Relaxed surfaces of SbOFLi6 (F-43m)

Miller indices refer to the conventional cell with roughly a = 7.8 Å. A slab's termination, or an adsorbate's site, needn't be the most stable one. Unless it was free, the lattice is the bulk crystal's, which may come from another functional.

A (111) slab (3 F, 18 Li, 3 O and 3 Sb atoms), relaxed in r2SCAN+rVV10 with the first 9 atoms held:
27
Lattice="5.7372 0 0 -2.8686 4.9685 0 0 0 27.1621" pbc="T T F"
F 0 3.312 11.824
Li 0 1.563 13.062
Li -1.515 4.187 13.062
Li 1.515 4.187 13.062
O 0 0 14.167
Li 1.353 0.781 15.272
Li 4.384 0.781 15.272
Sb 0 3.312 15.338
Li 2.869 3.406 15.272
F 0 0 7.388
Li 1.376 0.794 8.373
Li 4.361 0.794 8.373
Li 2.869 3.38 8.373
O 2.869 1.656 9.131
Li 2.869 0.076 10.517
Li 1.5 2.446 10.517
Li 4.237 2.446 10.517
Sb 0 0 10.682
F 2.869 1.656 16.411
Li -1.368 2.523 17.777
Li 1.368 2.523 17.777
Li 0 4.891 17.777
O 0 3.312 18.833
Li 0 1.817 19.948
Li -1.295 4.06 19.948
Li 1.295 4.06 19.948
Sb 2.869 1.656 20.064

A (100) slab (6 F, 36 Li, 6 O and 6 Sb atoms), relaxed in r2SCAN+rVV10:
54
Lattice="8.1136 0 0 0 8.1136 0 0 0 26.4504" pbc="T T F"
Li 1.781 1.882 7.261
Li 6.333 6.232 7.261
Sb 0 0 7.358
O 2.098 2.154 9.028
O 6.015 5.96 9.028
Li 2.05 0.257 9.16
Li 6.064 7.857 9.16
Li 0.23 1.983 9.252
Li 3.885 2.016 9.272
Li 1.893 3.916 9.313
Li 6.22 4.197 9.313
Li 4.229 6.097 9.272
Li 7.883 6.13 9.252
F 5.098 3.052 9.867
F 3.016 5.061 9.867
Sb 4.057 0 11.1
Li 2.112 2.111 11.137
Li 6.001 6.003 11.137
Li 5.873 2.213 11.311
Sb 0 4.057 11.272
Li 2.24 5.9 11.311
Li 6.049 0.133 13.113
Li 2.064 7.98 13.113
F 2.17 2.028 13.225
Li 4.109 2.028 13.225
O 5.976 2.028 13.225
Li 7.846 2.028 13.225
Li 0.267 6.085 13.225
O 2.137 6.085 13.225
Li 4.005 6.085 13.225
F 5.944 6.085 13.225
Li 6.049 3.924 13.337
Li 2.064 4.19 13.337
Li 5.873 1.844 15.139
Li 2.24 6.27 15.139
Sb 0 0 15.179
Li 2.112 1.946 15.314
Li 6.001 6.168 15.314
Sb 4.057 4.057 15.35
F 5.098 1.005 16.583
F 3.016 7.109 16.583
Li 1.893 0.14 17.138
Li 6.22 7.973 17.138
Li 3.885 2.04 17.179
Li 0.23 2.073 17.198
Li 7.883 6.04 17.198
Li 4.229 6.073 17.179
Li 2.05 3.8 17.29
Li 6.064 4.314 17.29
O 2.098 1.903 17.423
O 6.015 6.21 17.423
Sb 0 4.057 19.093
Li 1.781 2.175 19.189
Li 6.333 5.939 19.189

A (311) slab (10 F, 60 Li, 10 O and 10 Sb atoms), relaxed in r2SCAN+rVV10 with the first 34 atoms held:
90
Lattice="9.9371 0 0 3.3124 10.9859 0 0 0 26.5117" pbc="T T F"
Li 2.438 0.848 11.387
Li 3.219 3.439 11.387
Li 4.094 6.341 11.387
Li 4.875 8.932 11.387
Li 7.406 0.763 11.525
Li 9.062 6.256 11.525
F 4.969 4.494 12.033
F 6.625 9.987 12.033
Li 0.875 2.732 12.541
Li 2.531 8.225 12.541
Sb 0 0 12.644
Sb 1.656 5.493 12.644
Li 5.062 0.056 12.679
Li 5.843 2.648 12.679
Li 6.718 5.549 12.679
Li 7.5 8.141 12.679
O 6.625 0.999 13.256
O 8.281 6.492 13.256
Li 8.188 1.941 13.833
Li 9.062 4.842 13.833
Li 9.844 7.434 13.833
Li 10.719 10.335 13.833
Li 4.094 4.758 13.971
Li 5.75 10.251 13.971
F 9.937 2.996 14.479
F 11.593 8.489 14.479
Li 5.843 1.234 14.987
Li 7.5 6.727 14.987
Li 0.875 1.15 15.125
Sb 6.625 3.995 15.091
Li 1.75 4.051 15.125
Li 2.531 6.643 15.125
Li 3.406 9.544 15.125
Sb 8.281 9.488 15.091
Sb 0.847 1.168 7.298
Li 5.705 9.055 7.3
F 5.001 7.369 7.42
Li 10.799 5.593 7.611
Li 5.953 5.802 7.737
Li 3.395 0.352 7.76
Li 5.963 2.788 7.813
Li 8.675 3.241 7.782
O 7.288 9.682 8.022
O 7.007 4.184 8.063
Li 8.06 8.082 8.114
Li 11.9 10.828 8.105
Sb 10.827 8.188 8.171
Li 8.984 10.303 8.266
F 9.851 4.506 8.699
Li 8.223 5.309 8.825
Li 3.939 7.688 8.929
Li 2.424 2.264 9.22
Li 6.198 4.153 9.846
F 8.433 0.352 9.856
Li 7.164 9.72 9.893
Li 10.076 1.309 10.112
Sb 4.988 1.534 10.053
Li 10.732 4.052 10.251
Sb 6.682 6.904 10.298
Li 12.359 9.583 10.281
Li 11.773 7.091 10.38
O 1.592 2.52 10.828
O 3.356 7.984 10.829
O 3.252 5.014 15.676
O 4.983 10.483 15.661
Li 3.176 0.359 16.189
Li 4.06 3.476 16.247
Li 4.777 5.858 16.229
Li 5.757 8.925 16.173
Li 9.099 3.118 16.263
Li 10.831 8.85 16.258
Li 2.474 5.251 17.386
Li 4.361 10.668 17.377
Li 8.717 8.009 17.641
Sb 2.063 2.325 17.716
Li 6.998 2.51 17.693
Li 7.784 4.987 17.652
F 10.64 5.786 17.748
Sb 3.762 7.907 17.729
Li 9.421 10.515 17.683
O 8.565 3.391 18.062
O 10.241 8.919 18.057
F 7.649 6.687 18.308
F 5.937 1.2 18.422
Li 10.122 4.248 18.449
Li 11.069 7.349 18.454
Li 9.43 1.927 18.591
Li 11.77 9.664 18.586
Li 6.054 7.193 18.802
Li 4.324 1.666 18.881

A (210) slab (6 F, 36 Li, 6 O and 6 Sb atoms), relaxed in r2SCAN+rVV10 with the first 18 atoms held:
54
Lattice="8.1136 0 0 -4.0568 9.0713 0 0 0 24.4118" pbc="T T F"
Sb 4.057 3.629 10.82
Li 2.028 8.062 10.769
Li -2.028 8.266 10.871
Li 2.028 5.494 11.625
Li 0.114 0.907 11.727
O 2.028 0.907 11.727
Li 3.942 0.907 11.727
F 6.085 0.907 11.727
Li -2.028 5.392 11.829
Li 2.028 2.619 12.583
Sb 0 7.257 12.634
Li 6.085 2.824 12.685
Li 2.028 0.051 13.439
O -2.028 4.536 13.541
Li -0.114 4.536 13.541
F 2.028 4.536 13.541
Li 4.171 4.536 13.541
Li 2.028 9.02 13.643
Li -0.03 7.801 6.059
F 4.6 0.356 6.255
Li 6.211 0.76 7.028
Li 4.279 1.957 7.027
Sb -0.059 5.49 7.35
Li -0.459 2.752 7.581
O 5.85 2.399 7.757
Li 5.702 4.107 8.262
Li 2.075 7.13 8.322
Li -2.06 7.09 8.413
Sb 0.101 0.042 8.825
Li 2.02 4.749 9.125
Li 5.992 1.829 9.502
Li 0.159 6.317 9.936
O 2.068 6.393 10.034
Li 2.014 1.705 10.053
Li 3.981 6.403 10.059
F -2.197 6.53 10.245
Li -1.958 6.167 14.282
Li 2.097 6.484 14.43
Sb 0.082 1.788 14.534
Li 5.975 3.649 15.29
Li 0.157 8.092 15.294
O 1.949 8.221 15.44
Li 3.809 8.329 15.354
Li 2.104 3.683 15.52
Li 6.059 0.921 16.011
Sb 4.42 5.921 16.292
F 4.997 2.274 16.433
Li 3.295 1.438 16.668
F -0.654 8.693 16.794
Li 2.227 7.26 16.939
Li 0.724 2.33 17.125
O 2.335 2.864 17.119
Li -2.004 7.691 17.212
Li 3.914 3.571 17.426
